Relaxed structures from a DFT study of an N vacancy near the interface of pseudomorphic Al0.25Ga0.75N on GaN(0001)

They can include metastable forms and reference structures, such as a clean host or a free molecule. Learned potentials proposed many of the starting structures, and made any amorphous part.

A periodic cell (Al40Ga280N319, charge +2, net moment 1 μB), relaxed in HSE06:
639
Lattice="12.7344 11.0283 0 -12.7344 11.0283 0 0 0 25.7721" pbc="T T T"
N -0.001 1.841 0.708
N -4.778 4.597 0.708
N -1.591 4.596 0.708
N 1.59 4.593 0.708
N 4.779 4.591 0.707
N -6.368 7.356 0.662
N -3.185 7.358 0.707
N -0.001 7.352 0.664
N 3.183 7.353 0.708
N 6.366 7.351 0.664
N -11.142 10.109 0.708
N -7.963 10.108 0.711
N -4.775 10.111 0.707
N -1.593 10.109 0.713
N 1.593 10.108 0.709
N 4.773 10.108 0.708
N 7.96 10.108 0.708
N 11.14 10.109 0.708
N -9.549 12.865 0.663
N -6.366 12.867 0.707
N -3.179 12.869 0.672
N -0.001 12.869 0.708
N 3.183 12.867 0.664
N 6.367 12.87 0.708
N 9.55 12.868 0.664
N -4.777 15.623 0.713
N -1.591 15.622 0.708
N 1.589 15.622 0.708
N 4.777 15.623 0.708
N -3.184 18.383 0.709
N -0.001 18.381 0.664
N 3.183 18.383 0.708
Ga -3.185 3.669 1.337
Ga 3.178 3.672 1.341
Ga -4.782 6.431 1.341
Ga -1.583 6.432 1.34
Ga 1.588 6.435 1.338
Ga 4.779 6.443 1.341
Ga 0.01 9.178 1.343
Ga 6.367 9.188 1.337
Ga -11.147 11.949 1.34
Ga 1.606 11.948 1.342
Ga 4.773 11.95 1.337
Ga -4.769 11.952 1.34
Ga 7.963 11.951 1.336
Ga 11.134 11.951 1.337
Ga 3.184 14.698 1.338
Ga -4.781 17.478 1.343
Ga -1.586 17.474 1.342
Ga 1.585 17.464 1.339
Ga 4.774 17.459 1.34
Ga -0.004 20.215 1.338
Ga -0.002 3.676 1.351
Ga -9.563 9.185 1.355
Ga -6.39 9.173 1.357
Ga -3.164 9.18 1.369
Ga 3.187 9.191 1.351
Ga 9.549 9.195 1.35
Ga -7.986 11.938 1.357
Ga -1.571 11.937 1.364
Ga -6.367 14.728 1.369
Ga -3.183 14.728 1.364
Ga 0.005 14.708 1.356
Ga 6.367 14.703 1.35
N -3.184 3.675 3.29
N 0 3.677 3.299
N 3.184 3.674 3.291
N -4.778 6.437 3.291
N -1.592 6.436 3.291
N 1.589 6.434 3.291
N 4.777 6.433 3.292
N -9.551 9.191 3.3
N -6.367 9.191 3.295
N -3.185 9.193 3.303
N -0.002 9.189 3.293
N 3.182 9.19 3.299
N 6.366 9.188 3.291
N 9.55 9.19 3.299
N -11.14 11.949 3.291
N -7.959 11.949 3.295
N -4.773 11.949 3.279
N -1.594 11.948 3.299
N 1.592 11.949 3.292
N 4.773 11.949 3.291
N 7.96 11.949 3.29
N 11.14 11.949 3.29
N -6.367 14.703 3.303
N -3.184 14.702 3.3
N -0.002 14.704 3.301
N 3.182 14.703 3.291
N 6.366 14.706 3.299
N -4.778 17.461 3.293
N -1.591 17.462 3.292
N 1.589 17.463 3.292
N 4.777 17.464 3.291
N 0 20.217 3.291
Ga -0.003 1.838 3.933
Ga -4.775 4.594 3.933
Ga -1.594 4.595 3.934
Ga 1.59 4.596 3.934
Ga 4.77 4.598 3.939
Ga -6.368 7.348 3.942
Ga -3.185 7.347 3.939
Ga 0 7.351 3.939
Ga 3.182 7.352 3.934
Ga 6.366 7.355 3.939
Ga -11.147 10.11 3.935
Ga -7.963 10.108 3.943
Ga -4.777 10.11 3.942
Ga -1.587 10.107 3.945
Ga 1.593 10.11 3.936
Ga 4.776 10.111 3.933
Ga 7.957 10.111 3.932
Ga 11.142 10.111 3.933
Ga -9.556 12.869 3.942
Ga -6.368 12.866 3.942
Ga -3.183 12.867 3.945
Ga 0.005 12.868 3.942
Ga 3.185 12.867 3.937
Ga 6.367 12.865 3.932
Ga 9.549 12.866 3.935
Ga -4.776 15.63 3.945
Ga -1.588 15.628 3.942
Ga 1.594 15.625 3.935
Ga 4.774 15.623 3.934
Ga -3.184 18.382 3.936
Ga 0 18.382 3.938
Ga 3.182 18.379 3.936
N 0 1.838 5.886
N -4.776 4.597 5.886
N -1.593 4.596 5.886
N 1.592 4.595 5.886
N 4.775 4.594 5.888
N -6.368 7.354 5.89
N -3.185 7.354 5.888
N -0.001 7.353 5.889
N 3.183 7.351 5.886
N 6.366 7.352 5.889
N -11.143 10.11 5.887
N -7.959 10.11 5.89
N -4.777 10.112 5.888
N -1.593 10.11 5.891
N 1.59 10.11 5.888
N 4.775 10.11 5.886
N 7.958 10.11 5.886
N 11.142 10.11 5.886
N -9.55 12.866 5.89
N -6.366 12.865 5.888
N -3.186 12.866 5.89
N -0.002 12.866 5.89
N 3.182 12.867 5.888
N 6.366 12.867 5.885
N 9.55 12.867 5.887
N -4.776 15.623 5.891
N -1.593 15.623 5.89
N 1.591 15.624 5.887
N 4.774 15.625 5.886
N -3.185 18.38 5.888
N -0.001 18.38 5.889
N 3.183 18.381 5.887
Ga -3.185 3.676 6.525
Ga -0.001 3.676 6.526
Ga 3.182 3.677 6.529
Ga -4.776 6.432 6.529
Ga -1.593 6.433 6.528
Ga 1.592 6.433 6.527
Ga 4.774 6.434 6.528
Ga -9.553 9.19 6.529
Ga -6.368 9.19 6.531
Ga -3.184 9.19 6.532
Ga 0.001 9.19 6.53
Ga 3.184 9.19 6.527
Ga 6.366 9.192 6.526
Ga 9.55 9.192 6.526
Ga -11.145 11.947 6.528
Ga -7.96 11.948 6.531
Ga -4.777 11.947 6.535
Ga -1.591 11.947 6.532
Ga 1.592 11.947 6.529
Ga 4.776 11.947 6.526
Ga 7.958 11.948 6.525
Ga 11.141 11.948 6.525
Ga -6.369 14.705 6.532
Ga -3.184 14.706 6.532
Ga 0 14.705 6.531
Ga 3.183 14.705 6.527
Ga 6.366 14.704 6.525
Ga -4.776 17.464 6.53
Ga -1.593 17.463 6.529
Ga 1.591 17.462 6.527
Ga 4.774 17.461 6.528
Ga -0.002 20.22 6.527
N -3.185 3.677 8.479
N -0.001 3.677 8.481
N 3.183 3.676 8.481
N -4.776 6.434 8.481
N -1.593 6.434 8.48
N 1.591 6.433 8.48
N 4.774 6.433 8.48
N -9.551 9.191 8.483
N -6.368 9.192 8.482
N -3.185 9.191 8.485
N -0.002 9.191 8.482
N 3.182 9.19 8.482
N 6.366 9.19 8.479
N 9.55 9.19 8.481
N -11.143 11.948 8.48
N -7.959 11.948 8.482
N -4.777 11.947 8.485
N -1.593 11.948 8.483
N 1.59 11.947 8.481
N 4.774 11.947 8.479
N 7.958 11.947 8.478
N 11.142 11.947 8.478
N -6.368 14.704 8.485
N -3.185 14.704 8.483
N -0.001 14.704 8.485
N 3.182 14.705 8.479
N 6.366 14.705 8.481
N -4.776 17.461 8.482
N -1.593 17.461 8.481
N 1.591 17.462 8.48
N 4.774 17.462 8.48
N -0.001 20.219 8.479
Ga -0.002 1.837 9.117
Ga -4.775 4.595 9.117
Ga -1.594 4.596 9.117
Ga 1.591 4.596 9.118
Ga 4.773 4.596 9.12
Ga -6.368 7.352 9.117
Ga -3.185 7.351 9.12
Ga -0.001 7.352 9.117
Ga 3.182 7.351 9.118
Ga 6.366 7.353 9.116
Ga -11.145 10.11 9.118
Ga -7.959 10.11 9.121
Ga -4.778 10.11 9.123
Ga -1.591 10.11 9.122
Ga 1.59 10.11 9.119
Ga 4.776 10.11 9.117
Ga 7.957 10.111 9.117
Ga 11.142 10.11 9.117
Ga -9.552 12.867 9.118
Ga -6.369 12.865 9.123
Ga -3.184 12.867 9.121
Ga 0 12.865 9.121
Ga 3.183 12.867 9.115
Ga 6.366 12.865 9.116
Ga 9.549 12.866 9.114
Ga -4.775 15.625 9.122
Ga -1.594 15.625 9.121
Ga 1.593 15.624 9.119
Ga 4.774 15.624 9.118
Ga -3.185 18.38 9.119
Ga -0.001 18.381 9.116
Ga 3.182 18.379 9.119
N -0.001 1.835 11.073
N -4.774 4.597 11.073
N -1.595 4.597 11.073
N 1.593 4.596 11.074
N 4.772 4.596 11.076
N 3.182 7.349 11.074
N -6.368 7.353 11.071
N -3.185 7.35 11.076
N -0.001 7.352 11.07
N 6.366 7.352 11.069
N -11.146 10.111 11.074
N -7.957 10.111 11.078
N -4.779 10.111 11.08
N -1.591 10.111 11.078
N 1.588 10.111 11.075
N 4.776 10.111 11.073
N 7.955 10.111 11.073
N 11.144 10.111 11.073
N -9.551 12.866 11.071
N -6.368 12.863 11.08
N -3.185 12.866 11.075
N -0.002 12.863 11.077
N 3.182 12.866 11.069
N 6.366 12.864 11.072
N 9.549 12.866 11.067
N -4.774 15.624 11.078
N -1.596 15.624 11.077
N 1.593 15.625 11.075
N 4.772 15.625 11.074
N -3.185 18.378 11.075
N -0.001 18.38 11.069
N 3.182 18.378 11.075
Ga -3.185 3.673 11.71
Ga -0.002 3.676 11.699
Ga 3.182 3.674 11.712
Ga -4.779 6.433 11.711
Ga -1.591 6.434 11.711
Ga 1.589 6.434 11.711
Ga 4.776 6.435 11.711
Ga -9.553 9.19 11.7
Ga -6.369 9.187 11.714
Ga -3.185 9.19 11.703
Ga 0 9.188 11.712
Ga 3.183 9.19 11.699
Ga 6.366 9.189 11.71
Ga 9.549 9.191 11.699
Ga -11.143 11.948 11.711
Ga -7.963 11.949 11.714
Ga -4.775 11.948 11.717
Ga -1.594 11.949 11.715
Ga 1.593 11.948 11.711
Ga 4.773 11.948 11.71
Ga 7.96 11.949 11.709
Ga 11.139 11.949 11.71
Ga -6.369 14.705 11.703
Ga -3.185 14.703 11.715
Ga -0.001 14.705 11.701
Ga 3.183 14.702 11.711
Ga 6.366 14.704 11.699
Ga -4.779 17.464 11.712
Ga -1.591 17.463 11.711
Ga 1.588 17.463 11.711
Ga 4.776 17.462 11.711
Ga -0.002 20.216 11.71
N -0.002 3.676 13.648
N -9.553 9.19 13.649
N 3.182 9.19 13.649
N 9.549 9.19 13.648
N 6.366 14.704 13.648
N -3.185 3.641 13.671
N 3.182 3.642 13.674
N -4.807 6.45 13.673
N -1.563 6.45 13.673
N 1.56 6.451 13.673
N 4.804 6.451 13.673
N -6.368 9.156 13.678
N -3.186 9.19 13.655
N -0.001 9.155 13.674
N 6.366 9.156 13.672
N -11.114 11.965 13.672
N -7.99 11.965 13.678
N -4.747 11.965 13.682
N -1.624 11.965 13.678
N 1.621 11.965 13.673
N 4.744 11.965 13.671
N 7.988 11.965 13.671
N 11.111 11.965 13.671
N -6.369 14.704 13.655
N -3.185 14.669 13.678
N -0.001 14.704 13.65
N 3.182 14.669 13.672
N -4.807 17.479 13.674
N -1.563 17.479 13.673
N 1.56 17.479 13.673
N 4.804 17.478 13.673
N -0.002 20.184 13.672
Ga -0.003 1.84 14.284
Ga -4.778 4.592 14.285
Ga -1.592 4.593 14.285
Ga 1.587 4.595 14.285
Ga 4.773 4.596 14.285
Al -6.369 7.349 14.272
Ga -3.185 7.351 14.285
Al -0.001 7.351 14.272
Ga 3.182 7.355 14.285
Al 6.365 7.354 14.272
Ga -11.144 10.108 14.285
Ga -7.964 10.107 14.284
Ga -4.775 10.107 14.289
Ga -1.593 10.107 14.286
Ga 1.593 10.108 14.285
Ga 4.773 10.109 14.285
Ga 7.959 10.109 14.285
Ga 11.139 10.109 14.284
Al -9.555 12.867 14.272
Ga -6.369 12.869 14.289
Al -3.184 12.867 14.277
Ga 0.001 12.869 14.286
Al 3.183 12.866 14.272
Ga 6.366 12.867 14.284
Al 9.549 12.866 14.271
Ga -4.778 15.625 14.286
Ga -1.59 15.624 14.286
Ga 1.59 15.623 14.285
Ga 4.776 15.621 14.285
Ga -3.185 18.384 14.285
Al -0.001 18.381 14.272
Ga 3.182 18.381 14.285
N -0.003 1.873 16.244
N -4.807 4.577 16.244
N -1.563 4.577 16.244
N 1.559 4.578 16.245
N 4.803 4.579 16.246
N -6.369 7.349 16.17
N -3.185 7.385 16.246
N -0.002 7.352 16.17
N 3.182 7.388 16.245
N 6.365 7.353 16.17
N -11.115 10.092 16.244
N -7.993 10.09 16.247
N -1.622 10.091 16.248
N 1.621 10.092 16.245
N 4.744 10.092 16.244
N 7.987 10.092 16.243
N 11.11 10.092 16.243
N -9.555 12.867 16.17
N -3.185 12.866 16.182
N 0 12.902 16.247
N 3.183 12.866 16.169
N 6.366 12.901 16.243
N 9.549 12.866 16.168
N -4.807 15.608 16.248
N -1.562 15.607 16.247
N 1.561 15.606 16.245
N 4.804 15.605 16.244
N -3.185 18.416 16.245
N -0.001 18.381 16.169
N 3.182 18.414 16.245
N -4.747 10.092 16.258
N -6.369 12.901 16.258
Ga -3.185 3.666 16.842
Al -0.003 3.675 16.839
Ga 3.179 3.67 16.842
Ga -4.784 6.433 16.842
Ga -1.585 6.434 16.842
Ga 1.584 6.437 16.843
Ga 4.78 6.441 16.842
Al -9.557 9.188 16.838
Ga -6.375 9.175 16.835
Al -3.18 9.185 16.835
Ga 0.003 9.18 16.842
Al 3.184 9.191 16.839
Ga 6.366 9.184 16.843
Al 9.549 9.192 16.839
Ga -7.976 11.949 16.835
Ga -1.593 11.949 16.839
Ga -11.142 11.951 16.842
Ga -4.77 11.951 16.842
Ga 1.601 11.951 16.842
Ga 4.769 11.951 16.842
Ga 7.964 11.951 16.843
Ga 11.132 11.951 16.842
Al -6.371 14.712 16.835
Ga -3.183 14.704 16.839
Al 0.001 14.706 16.839
Ga 3.183 14.695 16.842
Al 6.366 14.702 16.839
Ga -4.784 17.471 16.842
Ga -1.586 17.469 16.842
Ga 1.582 17.465 16.842
Ga 4.778 17.462 16.842
Ga -0.004 20.211 16.842
N -0.002 3.676 18.735
N -9.555 9.189 18.735
N -3.179 9.184 18.737
N 3.183 9.191 18.735
N 9.549 9.191 18.734
N -6.37 14.712 18.737
N -0.001 14.705 18.737
N 6.366 14.704 18.734
N -3.185 3.638 18.803
N 3.181 3.639 18.805
N -4.809 6.45 18.805
N -1.56 6.45 18.805
N 1.558 6.452 18.804
N 4.806 6.454 18.805
N -6.376 9.146 18.805
N 0 9.152 18.805
N 6.366 9.153 18.803
N -11.115 11.965 18.803
N -8.002 11.963 18.805
N -4.746 11.965 18.837
N -1.62 11.965 18.807
N 1.625 11.965 18.805
N 4.743 11.965 18.803
N 7.99 11.966 18.802
N 11.107 11.966 18.802
N -3.183 14.673 18.807
N 3.182 14.666 18.803
N -4.809 17.482 18.805
N -1.561 17.482 18.805
N 1.557 17.48 18.803
N 4.804 17.477 18.804
N -0.003 20.182 18.803
Ga -0.007 1.845 19.402
Ga -4.784 4.586 19.402
Ga -1.587 4.587 19.402
Ga 1.58 4.593 19.402
Ga 4.772 4.6 19.401
Al -6.372 7.34 19.4
Ga -3.183 7.347 19.401
Al 0 7.35 19.402
Ga 3.181 7.362 19.402
Al 6.365 7.356 19.402
Ga -11.143 10.105 19.401
Ga -7.977 10.1 19.396
Ga -4.772 10.075 19.359
Ga -1.592 10.102 19.398
Ga 1.601 10.105 19.402
Ga 4.769 10.106 19.403
Ga 7.964 10.107 19.403
Ga 11.133 10.107 19.403
Al -9.565 12.869 19.4
Ga -6.396 12.887 19.359
Al -3.164 12.878 19.373
Ga 0.01 12.876 19.4
Al 3.186 12.866 19.401
Ga 6.367 12.872 19.403
Al 9.548 12.865 19.402
Ga -4.782 15.629 19.399
Ga -1.579 15.628 19.4
Ga 1.588 15.621 19.402
Ga 4.781 15.615 19.401
Ga -3.185 18.393 19.402
Al -0.001 18.383 19.401
Ga 3.18 18.384 19.401
N -6.37 7.349 21.296
N -0.002 7.352 21.296
N 6.366 7.352 21.296
N -9.556 12.867 21.296
N -3.176 12.871 21.303
N 3.184 12.866 21.294
N 9.548 12.867 21.294
N -0.001 18.381 21.294
N -0.004 1.876 21.363
N -4.809 4.577 21.365
N -1.562 4.576 21.364
N 1.558 4.577 21.365
N 4.807 4.575 21.367
N -3.186 7.391 21.367
N 3.182 7.389 21.364
N -11.113 10.091 21.364
N -7.995 10.089 21.365
N -4.75 10.077 21.369
N -1.626 10.092 21.368
N 1.622 10.09 21.365
N 4.742 10.09 21.364
N 7.989 10.091 21.364
N 11.108 10.091 21.364
N -6.383 12.906 21.369
N -0.001 12.904 21.367
N 6.366 12.903 21.364
N -4.808 15.603 21.368
N -1.56 15.605 21.367
N 1.559 15.604 21.365
N 4.806 15.603 21.363
N -3.186 18.418 21.365
N 3.182 18.417 21.364
Ga -4.782 11.944 21.676
Ga -3.185 3.665 21.965
Al -0.003 3.675 21.966
Ga 3.176 3.671 21.963
Ga -4.784 6.43 21.963
Ga -1.582 6.432 21.961
Ga 1.584 6.437 21.965
Ga 4.78 6.444 21.961
Al -9.563 9.185 21.965
Ga -6.39 9.166 21.951
Al -3.172 9.182 21.957
Ga 0.007 9.177 21.965
Al 3.186 9.19 21.966
Ga 6.366 9.186 21.966
Al 9.548 9.194 21.967
Ga -11.148 11.95 21.962
Ga -7.992 11.941 21.951
Ga -1.579 11.943 21.955
Ga 1.608 11.949 21.96
Ga 4.771 11.951 21.965
Ga 7.965 11.952 21.966
Ga 11.13 11.951 21.965
Al -6.369 14.719 21.957
Ga -3.182 14.718 21.955
Al 0.004 14.707 21.965
Ga 3.184 14.694 21.965
Al 6.366 14.701 21.967
Ga -4.784 17.476 21.965
Ga -1.584 17.475 21.96
Ga 1.581 17.465 21.964
Ga 4.774 17.457 21.962
Ga -0.005 20.212 21.964
N -3.185 3.638 23.924
N 3.184 3.635 23.925
N 0 3.676 23.861
N -4.812 6.456 23.925
N -1.554 6.453 23.922
N 1.558 6.454 23.924
N 4.811 6.456 23.922
N -6.385 9.142 23.917
N -9.554 9.19 23.862
N -3.18 9.199 23.859
N -0.003 9.152 23.925
N 3.184 9.19 23.861
N 6.367 9.15 23.924
N 9.548 9.191 23.862
N -11.118 11.964 23.921
N -8.01 11.957 23.917
N -1.614 11.962 23.92
N 1.635 11.962 23.921
N 4.743 11.966 23.923
N 7.992 11.968 23.924
N 11.104 11.967 23.923
N -6.359 14.704 23.859
N -3.183 14.678 23.92
N -0.001 14.704 23.864
N 3.181 14.662 23.924
N 6.366 14.705 23.862
N -4.811 17.478 23.925
N -1.559 17.492 23.921
N 1.554 17.482 23.924
N 4.8 17.476 23.921
N -0.003 20.181 23.923
Ga -0.012 1.843 24.529
Ga -4.781 4.583 24.529
Ga -1.588 4.586 24.529
Ga 1.579 4.596 24.53
Ga 4.753 4.621 24.533
Al -6.384 7.315 24.541
Ga -3.174 7.32 24.533
Al 0.003 7.35 24.539
Ga 3.18 7.362 24.529
Al 6.367 7.359 24.539
Ga -11.148 10.105 24.529
Ga -7.986 10.095 24.543
Ga -1.58 10.1 24.544
Ga 1.603 10.102 24.531
Ga 4.773 10.108 24.528
Ga 7.962 10.11 24.528
Ga 11.134 10.109 24.528
Al -9.592 12.872 24.541
Ga 0.05 12.879 24.534
Al 3.194 12.865 24.538
Ga 6.369 12.87 24.528
Al 9.548 12.866 24.537
Ga -4.778 15.639 24.544
Ga 1.596 15.626 24.53
Ga 4.777 15.612 24.529
Ga -1.556 15.661 24.534
Ga -3.186 18.396 24.531
Al 0.002 18.389 24.538
Ga 3.176 18.381 24.53
Ga -4.781 9.897 24.593
Ga -6.554 12.969 24.593
Al -2.953 13 24.627
